Relaxed structures from a DFT study of P on N's site at the threading mixed (a+c) dislocation in GaN (P63mc)

They can include metastable forms and reference structures, such as a clean host or a free molecule. Learned potentials proposed many of the starting structures, and made any amorphous part.

The defect in the perfect supercell (Ga336N335P, charge +2), relaxed in r2SCAN:
672
Lattice="17.5099 -19.2996 0 20.6935 19.2996 0 0 0 10.3674" pbc="T T T"
Ga 11.096 -11.885 0.019
Ga 17.513 -11.852 0
Ga 14.268 -11.793 0.019
Ga 9.532 -9.167 0.002
Ga 12.705 -9.119 0.008
Ga 15.915 -9.127 0.003
Ga 36.603 -1.084 0.004
Ga 30.251 -0.926 -0.001
Ga 35.133 1.735 0.008
Ga 28.662 1.827 0.004
Ga 31.863 1.82 0.02
Ga 27.054 4.59 0.001
Ga 30.201 4.6 0.014
Ga 28.639 7.357 0.005
Ga 17.51 -17.792 0.099
Ga 19.191 -14.571 0.069
Ga 33.166 4.774 0.117
Ga 15.701 -14.274 0.29
N 22.262 -14.705 1.936
N 17.5 -11.911 1.948
N 20.679 -11.937 1.942
N 23.861 -11.947 1.942
N 19.103 -9.167 1.948
N 22.281 -9.182 1.944
N 25.462 -9.189 1.942
N 7.954 -6.432 1.948
N 11.132 -6.416 1.95
N 14.32 -6.413 1.949
N 17.51 -6.414 1.948
N 20.697 -6.419 1.945
N 23.878 -6.428 1.944
N 27.059 -6.433 1.944
N 30.242 -6.439 1.944
N 6.362 -3.68 1.945
N 9.542 -3.667 1.945
N 12.728 -3.663 1.946
N 15.916 -3.662 1.945
N 19.104 -3.664 1.945
N 22.29 -3.668 1.944
N 25.473 -3.673 1.945
N 28.656 -3.677 1.946
N 31.839 -3.683 1.947
N 1.593 -0.957 1.942
N 4.768 -0.927 1.944
N 7.95 -0.916 1.943
N 11.134 -0.912 1.943
N 14.322 -0.911 1.943
N 17.51 -0.912 1.943
N 20.698 -0.914 1.944
N 23.885 -0.917 1.946
N 27.07 -0.919 1.949
N 33.438 -0.927 1.949
N 3.172 1.827 1.94
N 6.354 1.839 1.943
N 9.539 1.841 1.942
N 12.726 1.841 1.942
N 15.915 1.84 1.942
N 19.103 1.838 1.943
N 22.292 1.837 1.945
N 25.48 1.836 1.949
N 35.038 1.834 1.944
N 7.941 4.596 1.941
N 11.13 4.594 1.941
N 14.318 4.592 1.942
N 17.507 4.59 1.942
N 20.696 4.589 1.944
N 23.884 4.589 1.947
N 12.724 7.346 1.942
N 15.912 7.343 1.942
N 19.1 7.34 1.943
N 22.288 7.34 1.945
N 25.474 7.343 1.949
N 9.538 7.351 1.942
N 11.136 10.106 1.942
N 14.319 10.098 1.943
N 17.506 10.092 1.943
N 20.693 10.09 1.944
N 23.879 10.093 1.946
N 27.062 10.102 1.95
N 15.913 12.846 1.945
N 19.099 12.84 1.945
N 22.286 12.841 1.945
N 25.469 12.852 1.946
N 17.506 15.591 1.948
N 20.695 15.586 1.947
N 23.878 15.599 1.945
N 17.508 -17.53 2.011
N 19.079 -14.694 1.965
N 11.144 -11.938 1.967
N 14.31 -11.903 1.966
N 9.546 -9.184 1.954
N 12.719 -9.162 1.958
N 15.912 -9.162 1.955
N 36.609 -0.973 1.954
N 30.254 -0.921 1.952
N 28.667 1.836 1.956
N 31.853 1.839 1.967
N 27.071 4.591 1.953
N 30.256 4.595 1.963
N 33.426 4.613 1.975
N 28.658 7.35 1.956
N 15.871 -14.629 2.111
Ga 14.296 -15.656 2.624
Ga 17.5 -15.657 2.567
Ga 20.701 -15.645 2.585
Ga 22.278 -12.861 2.583
Ga 12.733 -12.821 2.639
Ga 19.09 -12.824 2.598
Ga 11.133 -10.083 2.603
Ga 17.513 -10.056 2.595
Ga 20.694 -10.087 2.587
Ga 23.874 -10.103 2.582
Ga 27.055 -10.11 2.581
Ga 14.313 -10.046 2.607
Ga 28.649 -7.357 2.582
Ga 9.545 -7.339 2.591
Ga 12.725 -7.315 2.594
Ga 15.916 -7.312 2.591
Ga 19.105 -7.321 2.587
Ga 22.287 -7.338 2.584
Ga 25.468 -7.35 2.582
Ga 4.78 -4.613 2.585
Ga 7.957 -4.592 2.585
Ga 11.136 -4.575 2.587
Ga 14.323 -4.569 2.586
Ga 17.511 -4.57 2.585
Ga 20.697 -4.577 2.584
Ga 23.88 -4.588 2.583
Ga 27.061 -4.597 2.584
Ga 30.242 -4.605 2.585
Ga 3.194 -1.871 2.587
Ga 31.837 -1.853 2.589
Ga 35.011 -1.884 2.595
Ga 6.368 -1.844 2.583
Ga 9.546 -1.829 2.583
Ga 12.73 -1.823 2.583
Ga 15.916 -1.822 2.583
Ga 19.103 -1.824 2.583
Ga 22.289 -1.83 2.584
Ga 25.472 -1.837 2.586
Ga 28.654 -1.844 2.588
Ga 36.596 0.848 2.61
Ga 1.624 0.863 2.605
Ga 4.779 0.906 2.583
Ga 7.955 0.92 2.582
Ga 11.137 0.926 2.581
Ga 14.322 0.928 2.581
Ga 17.509 0.926 2.582
Ga 20.695 0.923 2.583
Ga 23.881 0.919 2.586
Ga 27.064 0.914 2.59
Ga 30.245 0.907 2.598
Ga 33.433 0.897 2.595
Ga 6.361 3.675 2.581
Ga 9.542 3.678 2.58
Ga 12.727 3.678 2.58
Ga 15.913 3.677 2.581
Ga 19.1 3.675 2.582
Ga 22.286 3.673 2.585
Ga 25.469 3.671 2.589
Ga 28.647 3.669 2.6
Ga 31.813 3.657 2.633
Ga 7.951 6.435 2.581
Ga 11.134 6.432 2.58
Ga 14.319 6.429 2.581
Ga 17.505 6.426 2.582
Ga 20.692 6.424 2.583
Ga 23.877 6.425 2.587
Ga 27.059 6.429 2.593
Ga 30.237 6.439 2.607
Ga 12.727 9.183 2.581
Ga 15.911 9.177 2.582
Ga 19.098 9.175 2.583
Ga 22.284 9.175 2.585
Ga 25.468 9.18 2.588
Ga 28.648 9.192 2.594
Ga 14.318 11.931 2.583
Ga 17.504 11.925 2.584
Ga 20.692 11.923 2.584
Ga 23.879 11.928 2.586
Ga 27.06 11.941 2.587
Ga 15.909 14.676 2.587
Ga 19.099 14.669 2.586
Ga 22.29 14.671 2.586
Ga 20.701 17.413 2.591
Ga 15.913 -12.742 2.673
N 17.506 -15.639 4.52
N 20.692 -15.635 4.526
N 22.271 -12.866 4.535
N 19.089 -12.843 4.536
N 17.508 -10.08 4.546
N 20.688 -10.097 4.538
N 23.869 -10.107 4.535
N 27.052 -10.11 4.534
N 25.466 -7.351 4.535
N 28.648 -7.355 4.535
N 9.55 -7.348 4.543
N 12.729 -7.33 4.544
N 15.915 -7.328 4.542
N 19.101 -7.331 4.539
N 22.283 -7.343 4.536
N 4.78 -4.61 4.537
N 7.958 -4.595 4.538
N 11.138 -4.582 4.538
N 14.323 -4.577 4.538
N 17.509 -4.577 4.537
N 20.695 -4.582 4.536
N 23.879 -4.59 4.536
N 27.062 -4.595 4.537
N 30.244 -4.601 4.538
N 3.189 -1.861 4.538
N 35.013 -1.867 4.543
N 6.365 -1.842 4.536
N 9.545 -1.831 4.536
N 12.729 -1.826 4.536
N 15.916 -1.825 4.536
N 19.103 -1.827 4.536
N 22.29 -1.831 4.536
N 25.475 -1.835 4.538
N 28.66 -1.839 4.541
N 31.841 -1.846 4.543
N 1.613 0.882 4.537
N 4.77 0.912 4.536
N 7.95 0.921 4.534
N 11.134 0.925 4.534
N 14.32 0.927 4.534
N 17.509 0.926 4.535
N 20.697 0.924 4.536
N 23.885 0.921 4.538
N 27.072 0.919 4.543
N 30.257 0.918 4.55
N 33.436 0.908 4.547
N 36.594 0.875 4.54
N 6.354 3.677 4.534
N 9.538 3.678 4.533
N 12.725 3.679 4.533
N 15.913 3.678 4.534
N 19.101 3.676 4.535
N 22.29 3.674 4.537
N 25.478 3.673 4.542
N 7.946 6.434 4.534
N 11.131 6.432 4.533
N 14.318 6.43 4.533
N 17.506 6.428 4.534
N 20.694 6.427 4.536
N 23.882 6.426 4.539
N 27.068 6.428 4.545
N 12.726 9.185 4.534
N 15.912 9.181 4.534
N 19.099 9.179 4.535
N 22.287 9.178 4.537
N 25.474 9.181 4.54
N 28.656 9.187 4.546
N 14.319 11.936 4.535
N 17.505 11.931 4.536
N 20.694 11.929 4.536
N 23.881 11.931 4.537
N 27.064 11.939 4.54
N 15.912 14.686 4.539
N 19.1 14.681 4.538
N 22.29 14.681 4.537
N 20.699 17.432 4.54
N 14.309 -15.643 4.552
N 12.741 -12.865 4.579
N 15.912 -12.798 4.575
N 11.143 -10.104 4.553
N 14.318 -10.078 4.554
N 28.665 3.674 4.551
N 31.851 3.678 4.575
N 30.252 6.432 4.556
Ga 17.513 -17.523 5.108
Ga 15.903 -14.666 5.077
Ga 19.118 -14.689 5.116
Ga 22.285 -14.702 5.174
Ga 11.132 -11.933 5.198
Ga 14.31 -11.898 5.212
Ga 17.52 -11.901 5.201
Ga 20.698 -11.928 5.176
Ga 23.874 -11.942 5.172
Ga 9.542 -9.179 5.185
Ga 12.721 -9.156 5.188
Ga 15.917 -9.153 5.186
Ga 19.108 -9.159 5.179
Ga 22.289 -9.176 5.175
Ga 25.467 -9.187 5.173
Ga 7.954 -6.43 5.179
Ga 11.133 -6.412 5.181
Ga 14.321 -6.406 5.181
Ga 17.512 -6.406 5.179
Ga 20.699 -6.413 5.176
Ga 23.88 -6.425 5.175
Ga 27.06 -6.434 5.175
Ga 30.241 -6.442 5.175
Ga 6.365 -3.681 5.176
Ga 9.544 -3.666 5.176
Ga 12.729 -3.659 5.177
Ga 15.917 -3.657 5.176
Ga 19.105 -3.66 5.176
Ga 22.29 -3.666 5.175
Ga 25.472 -3.674 5.176
Ga 28.654 -3.682 5.177
Ga 31.835 -3.691 5.179
Ga 1.599 -0.961 5.183
Ga 36.611 -0.974 5.18
Ga 4.776 -0.931 5.175
Ga 7.955 -0.917 5.174
Ga 11.137 -0.91 5.174
Ga 14.323 -0.907 5.174
Ga 17.51 -0.908 5.174
Ga 20.697 -0.912 5.175
Ga 23.882 -0.916 5.177
Ga 27.065 -0.922 5.18
Ga 30.248 -0.929 5.183
Ga 33.43 -0.941 5.185
Ga 3.188 1.823 5.178
Ga 6.364 1.836 5.173
Ga 9.545 1.841 5.173
Ga 12.729 1.843 5.173
Ga 15.915 1.842 5.173
Ga 19.102 1.84 5.174
Ga 22.288 1.838 5.176
Ga 25.473 1.835 5.18
Ga 28.657 1.831 5.187
Ga 31.843 1.823 5.194
Ga 35.026 1.807 5.189
Ga 7.953 4.597 5.172
Ga 11.136 4.596 5.172
Ga 14.32 4.594 5.172
Ga 17.507 4.591 5.173
Ga 20.693 4.59 5.175
Ga 23.878 4.59 5.178
Ga 27.061 4.591 5.184
Ga 30.241 4.597 5.198
Ga 33.436 4.595 5.218
Ga 12.728 7.347 5.172
Ga 15.913 7.343 5.173
Ga 19.099 7.341 5.174
Ga 22.284 7.341 5.176
Ga 25.468 7.345 5.18
Ga 9.545 7.353 5.172
Ga 28.648 7.354 5.187
Ga 11.138 10.106 5.173
Ga 14.32 10.097 5.173
Ga 17.505 10.091 5.174
Ga 20.691 10.09 5.175
Ga 23.876 10.094 5.177
Ga 27.057 10.105 5.181
Ga 15.912 12.844 5.176
Ga 19.099 12.839 5.176
Ga 22.286 12.84 5.176
Ga 25.469 12.852 5.177
Ga 17.505 15.587 5.178
Ga 20.695 15.585 5.177
Ga 23.881 15.597 5.176
N 17.513 -17.524 7.043
N 15.913 -14.628 6.997
N 19.118 -14.68 7.072
N 22.267 -14.704 7.131
N 20.684 -11.935 7.13
N 23.864 -11.945 7.126
N 9.548 -9.186 7.138
N 12.722 -9.164 7.138
N 15.914 -9.163 7.137
N 19.102 -9.167 7.131
N 22.282 -9.181 7.128
N 25.463 -9.189 7.127
N 7.955 -6.432 7.131
N 11.133 -6.417 7.132
N 14.32 -6.413 7.133
N 17.51 -6.414 7.131
N 20.697 -6.419 7.128
N 23.878 -6.427 7.127
N 27.06 -6.433 7.128
N 30.242 -6.438 7.128
N 6.362 -3.679 7.128
N 9.542 -3.668 7.128
N 12.728 -3.663 7.129
N 15.916 -3.662 7.129
N 19.104 -3.664 7.128
N 22.29 -3.668 7.128
N 25.474 -3.673 7.129
N 28.657 -3.677 7.13
N 31.839 -3.681 7.132
N 1.592 -0.951 7.133
N 36.616 -0.971 7.126
N 4.769 -0.924 7.128
N 7.95 -0.916 7.127
N 11.134 -0.912 7.127
N 14.322 -0.911 7.127
N 17.51 -0.912 7.127
N 20.698 -0.914 7.128
N 23.885 -0.917 7.129
N 27.07 -0.919 7.133
N 30.256 -0.919 7.137
N 33.44 -0.922 7.141
N 3.171 1.833 7.134
N 6.354 1.838 7.126
N 9.539 1.841 7.126
N 12.726 1.841 7.126
N 15.915 1.84 7.126
N 19.104 1.838 7.127
N 22.292 1.837 7.129
N 25.481 1.836 7.133
N 28.67 1.835 7.14
N 31.86 1.837 7.149
N 35.056 1.823 7.144
N 7.943 4.596 7.126
N 11.13 4.594 7.125
N 14.319 4.592 7.125
N 17.507 4.59 7.126
N 20.696 4.588 7.128
N 23.886 4.588 7.131
N 27.075 4.59 7.137
N 12.725 7.347 7.125
N 15.912 7.343 7.126
N 19.1 7.34 7.127
N 22.288 7.34 7.129
N 25.475 7.342 7.133
N 28.66 7.348 7.141
N 9.539 7.351 7.126
N 11.136 10.106 7.126
N 14.32 10.098 7.126
N 17.506 10.092 7.127
N 20.693 10.09 7.128
N 23.88 10.093 7.13
N 27.062 10.102 7.133
N 15.913 12.847 7.127
N 19.1 12.84 7.128
N 22.287 12.84 7.128
N 25.469 12.852 7.129
N 17.508 15.593 7.129
N 20.696 15.585 7.127
N 23.878 15.601 7.127
N 11.148 -11.944 7.152
N 14.314 -11.908 7.158
N 17.509 -11.914 7.15
N 30.269 4.594 7.153
N 33.484 4.585 7.203
Ga 17.508 -15.63 7.437
Ga 14.437 -15.63 7.702
Ga 20.68 -15.628 7.746
Ga 15.913 -12.827 7.744
Ga 19.098 -12.848 7.75
Ga 1.591 0.885 7.75
Ga 22.28 -12.86 7.761
Ga 12.739 -12.848 7.774
Ga 11.138 -10.088 7.774
Ga 14.317 -10.054 7.775
Ga 17.511 -10.062 7.774
Ga 20.693 -10.087 7.764
Ga 23.874 -10.103 7.765
Ga 27.056 -10.11 7.765
Ga 28.649 -7.356 7.766
Ga 9.546 -7.34 7.772
Ga 12.725 -7.317 7.772
Ga 15.916 -7.314 7.772
Ga 19.105 -7.322 7.768
Ga 22.288 -7.338 7.766
Ga 25.468 -7.349 7.766
Ga 4.78 -4.612 7.767
Ga 7.957 -4.592 7.768
Ga 11.136 -4.576 7.769
Ga 14.323 -4.569 7.769
Ga 17.511 -4.57 7.768
Ga 20.697 -4.577 7.767
Ga 23.88 -4.588 7.767
Ga 27.062 -4.596 7.768
Ga 30.243 -4.603 7.769
Ga 3.193 -1.868 7.764
Ga 35.017 -1.881 7.768
Ga 6.367 -1.843 7.766
Ga 9.546 -1.83 7.766
Ga 12.73 -1.823 7.766
Ga 15.916 -1.822 7.766
Ga 19.103 -1.824 7.766
Ga 22.289 -1.83 7.767
Ga 25.473 -1.837 7.769
Ga 28.656 -1.843 7.771
Ga 31.84 -1.849 7.772
Ga 4.774 0.909 7.766
Ga 7.954 0.92 7.764
Ga 11.137 0.926 7.765
Ga 14.322 0.928 7.765
Ga 17.509 0.926 7.766
Ga 20.696 0.924 7.767
Ga 23.881 0.919 7.769
Ga 27.067 0.915 7.773
Ga 30.255 0.911 7.779
Ga 33.45 0.91 7.776
Ga 36.639 0.851 7.757
Ga 6.36 3.674 7.761
Ga 9.542 3.678 7.764
Ga 12.727 3.678 7.764
Ga 15.913 3.677 7.765
Ga 19.1 3.675 7.766
Ga 22.287 3.673 7.768
Ga 25.472 3.671 7.771
Ga 28.658 3.669 7.773
Ga 31.855 3.668 7.771
Ga 7.952 6.435 7.763
Ga 11.134 6.432 7.764
Ga 14.319 6.429 7.764
Ga 17.505 6.426 7.765
Ga 20.692 6.424 7.767
Ga 23.877 6.425 7.77
Ga 27.061 6.428 7.775
Ga 30.242 6.436 7.782
Ga 12.727 9.183 7.765
Ga 15.911 9.177 7.765
Ga 19.098 9.175 7.766
Ga 22.285 9.175 7.768
Ga 25.469 9.18 7.771
Ga 28.65 9.191 7.775
Ga 14.319 11.932 7.766
Ga 17.504 11.925 7.767
Ga 20.693 11.923 7.767
Ga 23.88 11.927 7.768
Ga 27.061 11.941 7.77
Ga 15.911 14.678 7.768
Ga 19.1 14.67 7.768
Ga 22.291 14.671 7.767
Ga 20.702 17.41 7.768
N 15.063 -15.791 9.62
P 16.985 -15.786 9.615
N 20.612 -15.627 9.714
N 22.261 -12.865 9.718
N 12.737 -12.823 9.742
N 19.076 -12.822 9.715
N 15.861 -12.681 9.717
N 11.139 -10.081 9.731
N 20.686 -10.085 9.719
N 23.867 -10.108 9.719
N 27.051 -10.111 9.718
N 14.3 -10.013 9.727
N 17.507 -10.047 9.726
N 25.466 -7.351 9.719
N 28.648 -7.355 9.719
N 9.548 -7.341 9.725
N 12.722 -7.307 9.725
N 15.915 -7.31 9.724
N 19.103 -7.321 9.721
N 22.284 -7.34 9.719
N 4.786 -4.617 9.719
N 7.957 -4.592 9.721
N 11.135 -4.573 9.721
N 14.322 -4.569 9.721
N 17.51 -4.571 9.72
N 20.697 -4.578 9.72
N 23.88 -4.588 9.72
N 27.063 -4.594 9.721
N 30.245 -4.598 9.722
N 3.206 -1.881 9.716
N 34.994 -1.907 9.72
N 6.365 -1.84 9.719
N 9.544 -1.828 9.719
N 12.728 -1.823 9.719
N 15.916 -1.822 9.719
N 19.104 -1.825 9.719
N 22.291 -1.829 9.72
N 25.476 -1.835 9.722
N 28.663 -1.836 9.725
N 31.847 -1.835 9.726
N 36.617 0.709 9.719
N 1.613 0.835 9.714
N 4.759 0.918 9.72
N 7.945 0.924 9.718
N 11.132 0.927 9.718
N 14.32 0.928 9.718
N 17.508 0.927 9.718
N 20.697 0.924 9.719
N 23.886 0.921 9.722
N 27.076 0.919 9.727
N 30.274 0.925 9.735
N 33.481 0.95 9.735
N 6.336 3.675 9.716
N 9.531 3.679 9.717
N 12.722 3.679 9.717
N 15.912 3.678 9.717
N 19.101 3.676 9.719
N 22.29 3.674 9.721
N 25.477 3.672 9.724
N 28.659 3.668 9.729
N 31.855 3.673 9.736
N 7.942 6.433 9.717
N 11.129 6.431 9.717
N 14.316 6.43 9.717
N 17.505 6.428 9.718
N 20.694 6.426 9.72
N 23.882 6.425 9.723
N 27.068 6.426 9.728
N 30.251 6.433 9.74
N 12.724 9.183 9.717
N 15.91 9.179 9.718
N 19.099 9.177 9.719
N 22.288 9.176 9.72
N 25.475 9.178 9.723
N 28.656 9.187 9.729
N 14.315 11.931 9.719
N 17.503 11.927 9.719
N 20.694 11.924 9.72
N 23.885 11.926 9.72
N 27.066 11.938 9.723
N 15.902 14.673 9.72
N 19.098 14.669 9.722
N 22.299 14.665 9.719
N 20.713 17.385 9.721
Ga 22.277 -14.699 10.355
Ga 20.707 -11.902 10.36
Ga 23.873 -11.942 10.357
Ga 22.291 -9.17 10.359
Ga 25.467 -9.187 10.357
Ga 19.111 -9.142 10.364
Ga 7.951 -6.426 10.362
Ga 11.127 -6.4 10.365
Ga 14.32 -6.395 10.364
Ga 17.513 -6.397 10.362
Ga 20.701 -6.408 10.36
Ga 23.881 -6.423 10.358
Ga 27.06 -6.434 10.358
Ga 30.241 -6.441 10.358
Ga 6.365 -3.68 10.359
Ga 9.543 -3.662 10.36
Ga 12.728 -3.654 10.36
Ga 15.917 -3.653 10.36
Ga 19.106 -3.656 10.359
Ga 22.291 -3.664 10.359
Ga 25.473 -3.673 10.36
Ga 28.654 -3.68 10.361
Ga 31.836 -3.689 10.361
Ga 1.617 -1.013 10.357
Ga 4.777 -0.932 10.358
Ga 7.954 -0.915 10.358
Ga 11.137 -0.908 10.358
Ga 14.323 -0.906 10.358
Ga 17.51 -0.907 10.358
Ga 20.697 -0.911 10.359
Ga 23.882 -0.916 10.36
Ga 27.066 -0.922 10.363
Ga 33.442 -0.938 10.364
Ga 3.167 1.811 10.361
Ga 6.358 1.834 10.358
Ga 9.542 1.842 10.357
Ga 12.728 1.844 10.356
Ga 15.915 1.843 10.357
Ga 19.102 1.841 10.358
Ga 22.289 1.838 10.36
Ga 25.475 1.834 10.364
Ga 7.946 4.597 10.356
Ga 11.132 4.596 10.356
Ga 14.319 4.593 10.356
Ga 17.506 4.591 10.357
Ga 20.693 4.589 10.359
Ga 23.877 4.589 10.362
Ga 12.726 7.346 10.356
Ga 15.912 7.342 10.357
Ga 19.098 7.339 10.358
Ga 22.284 7.339 10.36
Ga 25.466 7.344 10.364
Ga 9.543 7.352 10.356
Ga 11.137 10.105 10.357
Ga 14.318 10.094 10.357
Ga 17.504 10.088 10.358
Ga 20.691 10.086 10.359
Ga 23.877 10.09 10.361
Ga 27.056 10.104 10.365
Ga 15.907 12.835 10.36
Ga 19.098 12.829 10.36
Ga 22.289 12.829 10.36
Ga 25.471 12.848 10.361
Ga 17.494 15.56 10.363
Ga 20.703 15.552 10.363
Ga 23.888 15.582 10.36
